Relaxed point defects in Cu2AlBS4 (I-4)

Each is one defect in a periodic cell, named by the atoms that it adds and removes. Nearby atoms may have rearranged, and its site needn't be the most stable one. Unless it was free, the lattice is the bulk crystal's, which may come from another functional.

One Cu vacancy (Al12B12Cu23S48, charge -1), relaxed in r2SCAN:
95
Lattice="-7.6826 -7.6826 -4.9253 7.6826 -7.6826 -4.9253 5.1217 -5.1217 9.8506" pbc="T T T"
S 1.435 -14.253 -6.316
S -1.432 -11.363 -6.324
S 3.697 -11.364 -6.268
Al 0.032 -15.356 -4.978
Cu -2.537 -12.785 -4.961
Cu 2.545 -12.837 -4.955
Al -0.026 -10.267 -4.983
Al -5.117 -10.238 -4.922
Al 5.115 -10.243 -4.928
Cu -2.56 -7.69 -4.924
Cu 7.661 -7.662 -4.884
S -1.114 -13.946 -3.612
S 4.001 -13.939 -3.588
S 1.111 -11.679 -3.611
S 6.238 -11.68 -3.586
S -6.235 -8.821 -3.581
S -1.107 -8.824 -3.601
S 3.98 -8.839 -3.582
S -3.995 -6.564 -3.584
S 1.121 -6.553 -3.584
S 6.237 -6.555 -3.529
Cu 2.565 -15.376 -2.463
B 0 -12.813 -2.488
B 5.119 -12.811 -2.46
Cu -2.549 -10.254 -2.482
Cu 2.543 -10.262 -2.475
Cu 7.677 -10.242 -2.466
B -0.001 -7.692 -2.47
B 5.117 -7.691 -2.485
Cu -2.563 -5.126 -2.464
Cu 2.566 -5.12 -2.464
B -5.116 -7.691 -2.437
S 1.126 -13.929 -1.355
S -1.129 -11.693 -1.355
S 3.985 -16.808 -1.319
S 6.245 -13.928 -1.329
S 3.982 -11.691 -1.342
S -3.963 -8.832 -1.345
S 1.124 -8.814 -1.342
S 6.239 -8.814 -1.337
S -1.13 -6.573 -1.342
S 3.985 -6.572 -1.341
S 1.131 -3.681 -1.337
Cu 5.143 -15.389 0.038
Al -2.561 -12.799 0
Al 2.552 -12.812 0
Al 7.691 -12.811 0
Cu 5.113 -10.252 0.003
Cu -5.115 -10.248 0.007
Cu -0.014 -10.249 0.001
Al -2.564 -7.695 0.003
Al 2.56 -7.688 -0.007
Cu -0.002 -5.129 0
S 1.433 -16.488 1.336
S 3.67 -14.232 1.337
S 8.828 -14.212 1.348
S 1.434 -11.372 1.342
S 6.568 -11.376 1.338
S 3.672 -9.118 1.345
S 8.799 -9.112 1.334
S 1.441 -6.26 1.343
S 3.687 -4.006 1.325
S 6.568 -16.494 1.394
S -3.672 -11.371 1.353
S -1.44 -9.113 1.357
B 7.689 -15.362 2.441
Cu 5.127 -7.68 2.447
B 2.555 -15.362 2.484
Cu -0.019 -12.788 2.47
Cu 5.122 -12.811 2.455
Cu 10.253 -12.791 2.475
B -2.56 -10.24 2.49
B 2.554 -10.245 2.472
B 7.689 -10.242 2.462
Cu 0 -7.682 2.476
B 2.565 -5.122 2.457
S 1.407 -14.225 3.579
S 6.561 -14.238 3.583
S -1.429 -11.355 3.612
S 3.692 -11.368 3.584
S 8.819 -11.352 3.595
S 1.426 -9.13 3.6
S 6.549 -9.122 3.579
S 3.696 -6.242 3.58
S 1.435 -4.001 3.58
Cu 7.687 -12.804 4.923
Al 5.123 -10.247 4.925
Cu 2.565 -7.681 4.926
Cu 7.679 -7.679 4.923
Al 10.263 -10.274 4.977
Al -0.018 -10.217 4.983
S 4.005 -8.813 6.268
S 6.236 -6.549 6.265
B 5.121 -7.679 7.396
S 4.001 -6.556 8.523
